Relaxed crystal structures

PbLuCuS3 (Cmcm), relaxed in HSE06:
{"group": "Cmcm", "cell": {"a": 3.888, "b": 12.964, "c": 10.069}, "sites": [["Pb", "4c", 0, 0.2477, 0.25], ["Lu", "4a", 0, 0, 0], ["Cu", "4c", 0, 0.5301, 0.25], ["S", "4c", 0, 0.9235, 0.25], ["S", "8f", 0, 0.3644, 0.5636]]}

LuCuSe2 (P3m1), relaxed in HSE06:
{"group": "P3m1", "cell": {"a": 4.043, "c": 6.445}, "sites": [["Lu", "1a", 0, 0, 0], ["Se", "1b", "1/3", "2/3", 0.2286], ["Cu", "1b", "1/3", "2/3", 0.6058], ["Se", "1c", "2/3", "1/3", 0.7362]]}

BaLuCuSe3 (Cmcm), relaxed in PBE:
{"group": "Cmcm", "cell": {"a": 4.14, "b": 14.057, "c": 10.53}, "sites": [["Ba", "4c", 0, 0.2517, 0.25], ["Lu", "4a", 0, 0, 0], ["Cu", "4c", 0, 0.5315, 0.25], ["Se", "4c", 0, 0.931, 0.25], ["Se", "8f", 0, 0.3676, 0.5586]]}

AgLu2CuSe4 (P3m1), relaxed in HSE06:
{"group": "P3m1", "cell": {"a": 4.075, "c": 13.511}, "sites": [["Lu", "1a", 0, 0, 0], ["Se", "1b", "1/3", "2/3", 0.1083], ["Cu", "1b", "1/3", "2/3", 0.2877], ["Se", "1c", "2/3", "1/3", 0.3499], ["Lu", "1a", 0, 0, 0.4745], ["Se", "1b", "1/3", "2/3", 0.5826], ["Ag", "1b", "1/3", "2/3", 0.7737], ["Se", "1c", "2/3", "1/3", 0.8785]]}

LuCu2Se2I (R3m), relaxed in HSE06:
{"group": "R3m", "cell": {"a": 4.108, "c": 30.076}, "sites": [["Lu", "3a", 0, 0, 0], ["Se", "3a", 0, 0, 0.7141], ["Cu", "3a", 0, 0, 0.794], ["I", "3a", 0, 0, 0.4967], ["Cu", "3a", 0, 0, 0.5844], ["Se", "3a", 0, 0, 0.2767]]}

Lu2CuAuSe4 (P3m1), relaxed in HSE06:
{"group": "P3m1", "cell": {"a": 4.095, "c": 13.24}, "sites": [["Lu", "1a", 0, 0, 0], ["Se", "1b", "1/3", "2/3", 0.1105], ["Cu", "1b", "1/3", "2/3", 0.2932], ["Se", "1c", "2/3", "1/3", 0.3565], ["Lu", "1a", 0, 0, 0.4827], ["Se", "1b", "1/3", "2/3", 0.592], ["Au", "1b", "1/3", "2/3", 0.7818], ["Se", "1c", "2/3", "1/3", 0.8781]]}

LuCuHgSe3 (R3m), relaxed in PBE:
{"group": "R3m", "cell": {"a": 4.175, "c": 30.14}, "sites": [["Lu", "3a", 0, 0, 0], ["Se", "3a", 0, 0, 0.7142], ["Hg", "3a", 0, 0, 0.8062], ["Se", "3a", 0, 0, 0.5073], ["Cu", "3a", 0, 0, 0.5874], ["Se", "3a", 0, 0, 0.278]]}

Lu2Cu2HgSe5 (R3m), relaxed in HSE06:
{"group": "R3m", "cell": {"a": 4.115, "c": 49.393}, "sites": [["Lu", "3a", 0, 0, 0], ["Se", "3a", 0, 0, 0.6959], ["Hg", "3a", 0, 0, 0.7516], ["Se", "3a", 0, 0, 0.4388], ["Cu", "3a", 0, 0, 0.4875], ["Se", "3a", 0, 0, 0.171], ["Lu", "3a", 0, 0, 0.8713], ["Se", "3a", 0, 0, 0.5672], ["Cu", "3a", 0, 0, 0.6162], ["Se", "3a", 0, 0, 0.2997]]}

LuCuHgSe3 (R3m), relaxed in PBE:
{"group": "R3m", "cell": {"a": 4.118, "c": 31.461}, "sites": [["Lu", "3a", 0, 0, 0], ["Se", "3a", 0, 0, 0.7159], ["Hg", "3a", 0, 0, 0.799], ["Se", "3a", 0, 0, 0.5149], ["Cu", "3a", 0, 0, 0.211], ["Se", "3a", 0, 0, 0.2866]]}

LuCuHgSe3 (P63mc), relaxed in PBE:
{"group": "P6_3mc", "cell": {"a": 4.171, "c": 20.137}, "sites": [["Lu", "2a", 0, 0, 0], ["Se", "2b", "1/3", "2/3", 0.0713], ["Hg", "2b", "1/3", "2/3", 0.2085], ["Se", "2b", "1/3", "2/3", 0.7607], ["Cu", "2b", "1/3", "2/3", 0.8809], ["Se", "2b", "1/3", "2/3", 0.4175]]}

LuCu2Se2I (R-3m), relaxed in HSE06:
{"group": "R-3m", "cell": {"a": 4.147, "c": 31.05}, "sites": [["Lu", "3a", 0, 0, 0], ["I", "3b", 0, 0, 0.5], ["Se", "6c", 0, 0, 0.2854], ["Cu", "6c", 0, 0, 0.2109]]}

LuCu4Se2I3 (P3m1), relaxed in HSE06:
{"group": "P3m1", "cell": {"a": 4.184, "c": 17.084}, "sites": [["Lu", "1a", 0, 0, 0], ["Se", "1b", "1/3", "2/3", 0.0808], ["Cu", "1b", "1/3", "2/3", 0.2223], ["I", "1c", "2/3", "1/3", 0.2821], ["Cu", "1c", "2/3", "1/3", 0.4342], ["I", "1a", 0, 0, 0.4928], ["Cu", "1a", 0, 0, 0.645], ["I", "1b", "1/3", "2/3", 0.7034], ["Cu", "1b", "1/3", "2/3", 0.8583], ["Se", "1c", "2/3", "1/3", 0.9011]]}

LuCu3Se2I2 (R3m), relaxed in HSE06:
{"group": "R3m", "cell": {"a": 4.15, "c": 40.779}, "sites": [["Lu", "3a", 0, 0, 0], ["Se", "3a", 0, 0, 0.3676], ["Cu", "3a", 0, 0, 0.4269], ["I", "3a", 0, 0, 0.786], ["Cu", "3a", 0, 0, 0.8497], ["I", "3a", 0, 0, 0.2083], ["Cu", "3a", 0, 0, 0.2732], ["Se", "3a", 0, 0, 0.6249]]}
